Relaxed surfaces of MgZn2Te3 (Cc)

Miller indices refer to the conventional cell with roughly a = 7.6 Å, b = 13.2 Å, c = 7.6 Å, beta = 109.5°. A slab's termination, or an adsorbate's site, needn't be the most stable one. Unless it was free, the lattice is the bulk crystal's, which may come from another functional.

A (010) slab (4 Mg, 12 Te and 8 Zn atoms), relaxed in r2SCAN+rVV10 with the first 8 atoms held:
24
Lattice="7.5708 0 0 -2.501 7.1692 0 0 0 25.5043" pbc="T T F"
Te -1.231 6.36 11.639
Zn 3.787 0.005 11.652
Mg -1.243 3.582 11.685
Te 3.735 2.636 11.751
Zn 0.001 0.001 13.808
Te 2.59 6.236 13.753
Zn 2.536 3.586 13.901
Te 0.055 2.651 13.956
Te 3.777 2.692 6.987
Te -1.309 6.319 7.175
Zn 3.449 0.266 7.827
Zn 5.958 3.816 7.785
Mg 2.599 3.548 9.346
Te -0.004 2.619 9.405
Zn -2.455 7.139 9.393
Te 2.582 6.329 9.502
Te -1.248 6.19 15.913
Te 3.831 2.755 16.052
Zn -1.195 3.548 16.138
Mg 1.344 7.131 16.116
Zn 2.186 3.89 17.706
Mg 7.262 0.245 17.779
Te -0.077 2.885 18.414
Te 2.403 6.305 18.536

A (010) slab (4 Mg, 12 Te and 8 Zn atoms), relaxed in r2SCAN+rVV10:
24
Lattice="7.5708 0 0 -2.501 7.1692 0 0 0 25.343" pbc="T T F"
Te -0.01 2.809 6.965
Te 2.417 6.258 7.03
Mg 7.293 0.213 7.749
Zn 2.231 3.795 7.745
Zn -1.146 3.516 9.212
Te 3.918 2.603 9.307
Zn 1.385 7.095 9.284
Te -1.101 6.161 9.53
Te 0.025 2.577 11.428
Te 2.626 6.309 11.525
Mg 2.624 3.52 11.601
Zn -2.414 7.11 11.642
Mg -1.161 3.52 13.742
Zn 1.371 7.11 13.702
Te -1.159 6.309 13.818
Te 3.81 2.577 13.915
Te 2.685 6.161 15.813
Te 0.132 2.603 16.036
Zn 2.64 3.516 16.131
Zn -2.4 7.095 16.059
Mg 3.508 0.213 17.594
Zn 6.017 3.795 17.598
Te -1.368 6.258 18.313
Te 3.776 2.809 18.378

A (33-1) slab (10 Mg, 30 Te and 20 Zn atoms), relaxed in r2SCAN+rVV10 with the first 12 atoms held:
60
Lattice="7.6081 0 0 -0.0558 21.4452 0 0 0 23.2643" pbc="T T F"
Te 7.215 11.679 11.547
Te 7.418 0.957 11.648
Zn 2.219 7.183 11.647
Zn 4.737 10.758 11.642
Zn 7.229 14.331 11.619
Te 2.129 15.149 11.568
Mg 2.167 17.909 11.622
Mg 4.799 0.038 11.651
Zn 7.338 3.608 11.665
Te 2.199 4.539 11.718
Te 4.696 8.113 11.7
Te 4.82 18.724 11.662
Te 2.174 4.489 7.002
Te 4.731 7.887 6.974
Te 7.512 11.465 7.039
Te 7.368 0.851 7.133
Te 2.448 15.228 7.103
Te 4.838 18.728 7.152
Mg 5.059 10.485 7.702
Zn 0.031 3.324 7.81
Zn 2.498 6.922 7.796
Mg 0.071 14.076 7.764
Zn 2.584 17.693 7.837
Zn 5.086 21.198 7.829
Mg 3.402 3.628 9.33
Mg 5.97 7.195 9.35
Zn 0.894 0.04 9.359
Te 3.416 0.86 9.389
Zn 0.919 10.804 9.367
Zn 3.429 14.363 9.379
Zn 5.95 17.904 9.388
Te 0.841 18.83 9.371
Te 6.056 4.431 9.51
Te 0.986 8.135 9.506
Te 3.419 11.701 9.532
Te 5.932 15.254 9.511
Te 5.947 4.545 13.738
Te 0.873 8.037 13.757
Te 3.552 11.617 13.839
Te 6.067 15.283 13.795
Zn 0.915 0.08 13.937
Te 3.422 0.979 13.878
Zn 3.443 3.651 13.943
Zn 5.96 7.209 13.878
Mg 0.889 10.806 13.9
Mg 3.436 14.386 13.942
Zn 5.996 17.932 13.923
Te 0.863 18.87 13.867
Zn 5.018 21.185 15.436
Mg 0.026 3.352 15.536
Mg 2.638 6.948 15.534
Zn 5.218 10.532 15.486
Zn 0.036 14.147 15.487
Zn 2.504 17.679 15.459
Te 4.774 18.708 16.113
Te 7.329 0.727 16.178
Te 5.04 8.062 16.188
Te 2.45 4.346 16.268
Te 7.366 11.707 16.269
Te 2.218 15.256 16.278

A (101) slab (10 Mg, 30 Te and 20 Zn atoms), relaxed in r2SCAN+rVV10 with the first 12 atoms held:
60
Lattice="12.3628 0 0 0 13.1863 0 0 0 23.255" pbc="T T F"
Te 1.501 1.193 11.55
Zn 6.154 3.25 11.629
Zn 12.336 3.343 11.629
Te 7.682 5.4 11.55
Mg 6.162 7.72 11.629
Zn 12.334 7.687 11.632
Te 1.578 9.788 11.624
Te 7.759 9.991 11.624
Zn 6.153 12.092 11.632
Mg 12.343 12.059 11.629
Te 7.658 1.082 11.705
Te 1.477 5.512 11.705
Te 7.785 1.201 6.936
Te 1.603 5.392 6.936
Te 1.642 1.112 7.135
Te 7.824 5.481 7.135
Te 7.908 9.768 7.086
Te 1.726 10.011 7.086
Mg 0.376 7.708 7.684
Mg 6.557 12.071 7.684
Zn 0.421 3.287 7.802
Zn 6.602 3.306 7.802
Zn 6.628 7.66 7.806
Zn 0.447 12.119 7.806
Mg 9.185 1.133 9.32
Mg 3.003 5.46 9.32
Zn 3.028 1.09 9.367
Zn 9.21 5.503 9.367
Te 4.569 7.764 9.358
Zn 3.02 9.927 9.366
Zn 9.201 9.852 9.366
Te 10.75 12.016 9.358
Te 4.632 3.207 9.471
Te 10.813 3.386 9.471
Te 10.72 7.684 9.529
Te 4.539 12.096 9.529
Te 10.746 7.773 13.739
Te 4.565 12.006 13.739
Te 10.8 3.22 13.776
Te 4.618 3.373 13.776
Mg 2.998 1.11 13.917
Zn 9.183 1.11 13.921
Zn 3.001 5.483 13.921
Mg 9.18 5.483 13.917
Te 4.518 7.677 13.882
Zn 3.008 9.865 13.891
Zn 9.19 9.914 13.891
Te 10.7 12.103 13.882
Zn 0.4 3.229 15.453
Zn 6.581 3.364 15.453
Mg 0.442 7.695 15.521
Zn 6.553 7.66 15.478
Zn 0.371 12.12 15.478
Mg 6.623 12.084 15.521
Te 7.857 1.244 16.18
Te 1.675 5.349 16.18
Te 7.887 9.757 16.162
Te 1.706 10.023 16.162
Te 1.536 1.08 16.276
Te 7.718 5.513 16.276

A (13-3) slab (10 Mg, 30 Te and 20 Zn atoms), relaxed in r2SCAN+rVV10 with the first 12 atoms held:
60
Lattice="13.1601 0 0 -4.3956 12.425 0 0 0 23.263" pbc="T T F"
Te 0.547 11.58 11.537
Zn 2.752 3.896 11.629
Mg 7.158 3.911 11.635
Zn 11.502 3.858 11.603
Te 0.537 5.321 11.632
Te 4.868 5.485 11.61
Te 9.426 5.511 11.638
Zn -1.644 10.101 11.624
Zn 2.771 10.136 11.65
Mg 7.125 10.083 11.607
Te 4.881 11.722 11.627
Te -3.76 11.667 11.726
Te 0.555 5.404 7.003
Te -3.867 11.664 7.012
Te 4.81 5.645 7.079
Te 9.444 5.642 7.099
Te 0.404 11.827 7.065
Te 5.068 11.832 7.106
Mg 7.123 4.336 7.701
Zn 2.739 4.31 7.817
Zn 11.528 4.315 7.809
Zn -1.704 10.541 7.807
Zn 7.152 10.481 7.801
Mg 2.736 10.585 7.753
Mg 0.562 0.739 9.347
Zn 4.925 0.699 9.341
Mg 0.548 6.917 9.327
Zn 9.313 0.732 9.364
Te 7.114 2.21 9.419
Zn 4.911 6.938 9.359
Zn 9.354 6.959 9.368
Te 7.127 8.429 9.376
Te 2.834 2.343 9.487
Te 11.435 2.334 9.463
Te 2.804 8.529 9.535
Te -1.701 8.57 9.474
Te 11.526 2.235 13.721
Te 2.718 2.356 13.778
Te 7.135 8.419 13.811
Te -1.688 8.556 13.787
Te 2.838 8.582 13.785
Mg 4.953 0.694 13.911
Zn 9.345 0.732 13.892
Zn 0.584 0.775 13.912
Te 7.211 2.321 13.893
Mg 0.589 6.941 13.947
Zn 4.938 6.941 13.851
Zn 9.343 6.958 13.891
Zn 2.764 4.329 15.442
Zn 7.137 4.389 15.439
Zn -1.624 10.543 15.438
Mg 11.537 4.27 15.546
Zn 2.759 10.548 15.457
Mg 7.168 10.537 15.534
Te 4.935 5.562 16.086
Te 9.262 5.647 16.163
Te 0.563 11.629 16.247
Te -3.703 11.878 16.178
Te 4.865 11.851 16.166
Te 0.669 5.521 16.32
